Relaxed structures: P63/mmc Dy(0001) on P21/c MoO2(010)

7 cells of Dy(0001) on 3 of MoO2(010), with [1-540] along [201]; the film is strained by +2.0% and −0.2% in the plane and −0.7% along its normal. The learned potential PET-MAD placed the film on the substrate, for up to three pairs of terminations. DFT then relaxed up to 6 Å on each side of the interface, with the rest of the substrate held and the rest of the film rigid, and the same atoms of each slab alone.

The interface (Dy35Mo30O60), relaxed in r2SCAN+rVV10:
125
Lattice="-8.2324 4.8711 0 -8.3689 -4.8711 0 0 0 38.4" pbc="T T F"
O -16.44 0.01 6.733
O -10.906 0.01 6.733
O -5.373 0.01 6.733
O -9.224 -2.168 7.027
O -11.922 2.703 7.027
O -6.389 2.703 7.027
Mo -8.997 -3.776 8.08
Mo -11.696 1.095 8.08
Mo -6.162 1.095 8.08
Mo -10.336 -1.106 8.176
Mo -4.802 -1.106 8.176
Mo -7.501 3.765 8.176
O -10.668 -2.933 8.945
O -5.134 -2.933 8.945
O -7.832 1.938 8.945
O -12.076 -0.635 9.01
O -6.543 -0.635 9.01
O -9.241 4.236 9.01
O -7.916 -3.039 9.403
O -10.615 1.832 9.403
O -5.081 1.832 9.403
O -14.702 -0.439 9.474
O -9.169 -0.439 9.474
O -3.635 -0.439 9.474
Mo -6.308 -3.488 10.496
Mo -9.007 1.383 10.496
Mo -3.473 1.383 10.496
Mo -13.149 -1.392 10.556
Mo -7.615 -1.392 10.556
Mo -10.313 3.479 10.556
O -12.966 0.44 11.437
O -7.432 0.44 11.437
O -1.898 0.44 11.437
O -11.517 -1.836 11.55
O -5.983 -1.836 11.55
O -8.682 3.035 11.55
O -7.412 -4.286 11.857
O -8.861 -1.997 11.944
O -10.111 0.585 11.857
O -4.577 0.585 11.857
O -11.56 2.874 11.944
O -6.026 2.874 11.944
Mo -9.038 -3.832 12.898
Mo -11.737 1.039 12.898
Mo -6.203 1.039 12.898
Mo -10.399 -1.039 12.974
Mo -4.865 -1.039 12.974
Mo -7.563 3.832 12.974
O -10.582 -2.888 13.856
O -5.054 -2.88 13.895
O -7.783 1.972 13.871
O -12.03 -0.592 13.966
O -6.513 -0.607 14.01
O -9.237 4.263 13.984
O -7.931 -3.039 14.326
O -5.078 1.853 14.276
O -3.649 -0.473 14.418
O -14.678 -0.442 14.389
O -10.659 1.791 14.354
O -9.21 -0.476 14.502
Mo -6.266 -3.479 15.338
Mo -13.079 -1.366 15.344
Mo -8.979 1.393 15.298
Mo -3.433 1.398 15.28
Mo -7.597 -1.413 15.431
Mo -10.342 3.454 15.416
O -7.445 0.448 16.336
O -13.004 0.47 16.348
O -8.607 3.048 16.27
O -11.427 -1.89 16.372
O -1.997 0.443 16.354
O -6.005 -1.883 16.517
O -15.644 0.505 16.731
O -4.569 0.616 16.737
O -5.881 2.95 16.779
O -3.346 -1.925 16.99
O -8.682 -2.027 17.115
O -9.881 0.82 17.167
Mo -6.188 1.209 17.63
Mo -9.026 -4.006 17.689
Mo -7.5 3.679 17.748
Mo -10.427 -1 17.838
Mo -11.743 1.052 17.828
Mo -4.959 -0.948 17.894
O -12.281 -0.77 18.743
O -9.284 3.73 18.776
O -5.379 -2.953 18.948
O -6.885 -0.145 18.984
O -10.13 -2.795 19.099
Dy -8.864 1.49 19.32
O -6.552 2.511 19.271
Dy -7.81 -1.991 19.5
Dy -14.11 -0.146 19.752
Dy -1.755 0.204 20.294
Dy -10.959 -1.1 20.541
Dy -5.536 0.881 20.529
Dy -12.266 2.496 20.581
Dy -7.938 -3.674 23.05
Dy -8.906 -0.241 23.059
Dy -12.709 0.279 23.193
Dy -6.76 2.595 23.225
Dy -5.56 -1.041 23.347
Dy -3.167 1.67 23.25
Dy -10.232 3.064 23.263
Dy -7.527 -1.735 25.948
Dy -11.075 -1.039 25.948
Dy -14.622 -0.343 25.948
Dy -1.569 0.353 25.948
Dy -5.116 1.049 25.948
Dy -8.664 1.745 25.948
Dy -12.212 2.44 25.948
Dy -7.951 -3.797 28.793
Dy -5.54 -1.014 28.793
Dy -9.088 -0.318 28.793
Dy -12.636 0.378 28.793
Dy -3.13 1.77 28.793
Dy -6.677 2.465 28.793
Dy -10.225 3.161 28.793
Dy -7.523 -1.723 31.516
Dy -11.071 -1.027 31.516
Dy -14.618 -0.332 31.516
Dy -1.565 0.364 31.516
Dy -5.112 1.06 31.516
Dy -8.66 1.756 31.516
Dy -12.208 2.452 31.516

The strained slab of P63/mmc Dy(0001) alone (Dy35), relaxed in r2SCAN+rVV10:
35
Lattice="-8.2324 4.8711 0 -8.3689 -4.8711 0 0 0 25.6" pbc="T T F"
Dy -7.54 -1.745 7.301
Dy -11.088 -1.051 7.307
Dy -14.637 -0.35 7.299
Dy -1.582 0.345 7.302
Dy -5.128 1.039 7.306
Dy -8.677 1.736 7.303
Dy -12.224 2.43 7.303
Dy -7.977 -3.793 10.005
Dy -5.566 -1.01 10.005
Dy -9.114 -0.313 10.005
Dy -12.662 0.382 10.005
Dy -3.155 1.773 10.008
Dy -6.703 2.47 10.004
Dy -10.251 3.165 10.005
Dy -7.542 -1.726 12.809
Dy -11.09 -1.03 12.809
Dy -14.638 -0.334 12.809
Dy -1.584 0.362 12.809
Dy -5.132 1.058 12.809
Dy -8.679 1.754 12.809
Dy -12.227 2.45 12.809
Dy -7.966 -3.788 15.654
Dy -5.556 -1.005 15.654
Dy -9.103 -0.309 15.654
Dy -12.651 0.387 15.654
Dy -3.145 1.779 15.654
Dy -6.693 2.475 15.654
Dy -10.241 3.171 15.654
Dy -7.539 -1.714 18.377
Dy -11.086 -1.018 18.377
Dy -14.634 -0.322 18.377
Dy -1.58 0.373 18.377
Dy -5.128 1.069 18.377
Dy -8.676 1.765 18.377
Dy -12.223 2.461 18.377
